Relaxed structures: TaPt

Films of TaPt with (110) faces were cut to different thicknesses. Each has the bulk's composition, and bare surfaces. Indices refer to the conventional cell of the ordered crystal (P4/mmm). On the cubic axes of the simpler crystal in which Ta and Pt aren't told apart, (110) is of the type {100}. The in-plane lattice was held at the bulk's, and all atoms relaxed.

TaPt (P4/mmm), relaxed in r2SCAN+SOC:
{"group": "P4/mmm", "cell": {"a": 2.803, "c": 4.096}, "sites": [["Pt", "1d", 0.5, 0.5, 0.5], ["Ta", "1a", 0, 0, 0]]}

The (110) surface of TaPt (P4/mmm), 5.9 Å film, relaxed in r2SCAN:
6
Lattice="4.1012 0 0 0 3.9652 0 0 0 16.946" pbc="T T F"
Ta 0 1.983 6.529
Pt 2.051 0 6.57
Ta 0 0 8.473
Pt 2.051 1.983 8.473
Pt 2.051 0 10.376
Ta 0 1.983 10.417

The (110) surface of TaPt (P4/mmm), 5.9 Å film, relaxed in PBEsol:
6
Lattice="4.0779 0 0 0 3.9461 0 0 0 16.946" pbc="T T F"
Ta 0 1.973 6.533
Pt 2.039 0 6.582
Ta 0 0 8.473
Pt 2.039 1.973 8.473
Pt 2.039 0 10.364
Ta 0 1.973 10.413

The (110) surface of TaPt (P4/mmm), 5.9 Å film, relaxed in r2SCAN+SOC:
6
Lattice="4.0962 0 0 0 3.9634 0 0 0 16.946" pbc="T T F"
Ta 0 1.982 6.523
Pt 2.048 0 6.574
Ta 0 0 8.473
Pt 2.048 1.982 8.473
Pt 2.048 0 10.371
Ta 0 1.982 10.423

The (110) surface of TaPt (P4/mmm), 9.9 Å film, relaxed in r2SCAN:
10
Lattice="4.1012 0 0 0 3.9652 0 0 0 20.8919" pbc="T T F"
Ta 0 1.983 6.453
Pt 2.051 0 6.572
Ta 0 0 8.396
Pt 2.051 1.983 8.488
Pt 2.051 0 10.446
Ta 0 1.983 10.446
Pt 2.051 1.983 12.404
Ta 0 0 12.495
Pt 2.051 0 14.32
Ta 0 1.983 14.439

The (110) surface of TaPt (P4/mmm), 9.9 Å film, relaxed in PBEsol:
10
Lattice="4.0779 0 0 0 3.9461 0 0 0 20.8919" pbc="T T F"
Ta 0 1.973 6.477
Pt 2.039 0 6.593
Ta 0 0 8.411
Pt 2.039 1.973 8.496
Pt 2.039 0 10.446
Ta 0 1.973 10.446
Pt 2.039 1.973 12.396
Ta 0 0 12.481
Pt 2.039 0 14.299
Ta 0 1.973 14.415

The (110) surface of TaPt (P4/mmm), 9.9 Å film, relaxed in r2SCAN+SOC:
10
Lattice="4.0962 0 0 0 3.9634 0 0 0 20.8919" pbc="T T F"
Ta 0 1.982 6.452
Pt 2.048 0 6.578
Ta 0 0 8.402
Pt 2.048 1.982 8.487
Pt 2.048 0 10.446
Ta 0 1.982 10.446
Pt 2.048 1.982 12.405
Ta 0 0 12.49
Pt 2.048 0 14.314
Ta 0 1.982 14.44

The (110) surface of TaPt (P4/mmm), 13.8 Å film, relaxed in r2SCAN:
14
Lattice="4.1012 0 0 0 3.9652 0 0 0 24.8379" pbc="T T F"
Ta 0 1.983 6.449
Pt 2.051 0 6.562
Ta 0 0 8.388
Pt 2.051 1.983 8.482
Ta 0 1.983 10.417
Pt 2.051 0 10.455
Ta 0 0 12.419
Pt 2.051 1.983 12.419
Pt 2.051 0 14.383
Ta 0 1.983 14.421
Pt 2.051 1.983 16.356
Ta 0 0 16.45
Pt 2.051 0 18.276
Ta 0 1.983 18.389

The (110) surface of TaPt (P4/mmm), 13.8 Å film, relaxed in PBEsol:
14
Lattice="4.0779 0 0 0 3.9461 0 0 0 24.8379" pbc="T T F"
Ta 0 1.973 6.485
Pt 2.039 0 6.592
Ta 0 0 8.414
Pt 2.039 1.973 8.496
Ta 0 1.973 10.427
Pt 2.039 0 10.462
Ta 0 0 12.419
Pt 2.039 1.973 12.419
Pt 2.039 0 14.376
Ta 0 1.973 14.411
Pt 2.039 1.973 16.341
Ta 0 0 16.424
Pt 2.039 0 18.246
Ta 0 1.973 18.353

The (110) surface of TaPt (P4/mmm), 13.8 Å film, relaxed in r2SCAN+SOC:
14
Lattice="4.0962 0 0 0 3.9634 0 0 0 24.8379" pbc="T T F"
Ta 0 1.982 6.445
Pt 2.048 0 6.569
Ta 0 0 8.391
Pt 2.048 1.982 8.482
Ta 0 1.982 10.417
Pt 2.048 0 10.457
Ta 0 0 12.419
Pt 2.048 1.982 12.419
Pt 2.048 0 14.381
Ta 0 1.982 14.42
Ta 0 0 16.447
Pt 2.048 1.982 16.356
Pt 2.048 0 18.269
Ta 0 1.982 18.393

The (110) surface of TaPt (P4/mmm), 17.8 Å film, relaxed in r2SCAN:
18
Lattice="4.1012 0 0 0 3.9652 0 0 0 28.7838" pbc="T T F"
Ta 0 1.983 6.445
Pt 2.051 0 6.554
Ta 0 0 8.382
Pt 2.051 1.983 8.471
Pt 2.051 0 10.442
Ta 0 1.983 10.406
Ta 0 0 12.412
Pt 2.051 1.983 12.409
Pt 2.051 0 14.392
Ta 0 1.983 14.392
Ta 0 0 16.372
Pt 2.051 1.983 16.375
Pt 2.051 0 18.341
Ta 0 1.983 18.378
Pt 2.051 1.983 20.313
Ta 0 0 20.402
Pt 2.051 0 22.23
Ta 0 1.983 22.339

The (110) surface of TaPt (P4/mmm), 17.8 Å film, relaxed in PBEsol:
18
Lattice="4.0779 0 0 0 3.9461 0 0 0 28.7838" pbc="T T F"
Ta 0 1.973 6.488
Pt 2.039 0 6.593
Ta 0 0 8.416
Pt 2.039 1.973 8.495
Ta 0 1.973 10.425
Pt 2.039 0 10.459
Ta 0 0 12.424
Pt 2.039 1.973 12.417
Pt 2.039 0 14.392
Ta 0 1.973 14.392
Ta 0 0 16.36
Pt 2.039 1.973 16.367
Pt 2.039 0 18.325
Ta 0 1.973 18.359
Pt 2.039 1.973 20.289
Ta 0 0 20.368
Pt 2.039 0 22.191
Ta 0 1.973 22.296

The (110) surface of TaPt (P4/mmm), 17.8 Å film, relaxed in r2SCAN+SOC:
18
Lattice="4.0962 0 0 0 3.9634 0 0 0 28.7838" pbc="T T F"
Ta 0 1.982 6.442
Pt 2.048 0 6.561
Ta 0 0 8.385
Pt 2.048 1.982 8.472
Pt 2.048 0 10.445
Ta 0 1.982 10.407
Ta 0 0 12.412
Pt 2.048 1.982 12.411
Pt 2.048 0 14.392
Ta 0 1.982 14.392
Ta 0 0 16.372
Pt 2.048 1.982 16.373
Pt 2.048 0 18.338
Ta 0 1.982 18.376
Pt 2.048 1.982 20.312
Ta 0 0 20.398
Pt 2.048 0 22.223
Ta 0 1.982 22.342
